Relaxed crystal structures

Hf5Sn3 (P63/mcm), relaxed in r2SCAN+rVV10:
{"group": "P6_3/mcm", "cell": {"a": 8.378, "c": 5.682}, "sites": [["Hf", "4d", "1/3", "2/3", 0], ["Hf", "6g", 0.245, 0, 0.25], ["Sn", "6g", 0.6071, 0, 0.25]]}

Zr5Sn3Si (P63/mcm), relaxed in r2SCAN+rVV10:
{"group": "P6_3/mcm", "cell": {"a": 8.651, "c": 5.854}, "sites": [["Zr", "4d", "1/3", "2/3", 0], ["Zr", "6g", 0.2581, 0, 0.25], ["Sn", "6g", 0.6054, 0, 0.25], ["Si", "2b", 0, 0, 0]]}
